Relaxed structures from a DFT study of the gas-phase reaction MoO2Br2 + C6H5OH → MoO(OC6H5)(OH)Br2; second reactant: a molecular model of a phenolic hydroxyl, surface modeled: an oxidised carbon mask, or a resist

They can include metastable forms and fragments. Learned potentials proposed many of the starting structures.

A free molecule (2 Br, 6 C, 6 H, 1 Mo and 3 O atoms, singlet), relaxed in ωB97X-D3(BJ):
18
pbc="F F F"
Mo -0.029 2.567 1.024
Br 2.363 2.41 0.518
Br -1.638 1.195 2.307
O 0.424 3.271 2.684
H 0.661 2.772 3.475
O -0.711 3.885 0.33
O -0.304 1.311 -0.302
C -0.187 -0.018 -0.564
C -0.849 -0.523 -1.689
H -1.435 0.158 -2.31
C -0.743 -1.879 -1.984
H -1.259 -2.283 -2.859
C 0.016 -2.723 -1.166
H 0.094 -3.787 -1.402
C 0.673 -2.206 -0.048
H 1.267 -2.863 0.592
C 0.574 -0.85 0.262
H 1.087 -0.436 1.133

The reactants' complex (2 Br, 6 C, 6 H, 1 Mo and 3 O atoms, singlet), relaxed in ωB97X-D3(BJ):
18
pbc="F F F"
Mo 1.673 -2.6 -1.267
Br -0.303 -3.793 -0.579
Br 1.46 -0.512 -2.444
O 2.879 -2.582 -0.122
O 2.253 -3.59 -2.457
O 0.803 -1.059 0.622
H 1.615 -0.875 1.113
C 0.007 0.074 0.567
C -1.27 -0.06 0.025
H -1.607 -1.038 -0.323
C -2.089 1.065 -0.059
H -3.091 0.966 -0.484
C -1.641 2.308 0.396
H -2.289 3.185 0.327
C -0.36 2.422 0.937
H 0.002 3.39 1.294
C 0.473 1.305 1.022
H 1.483 1.394 1.434
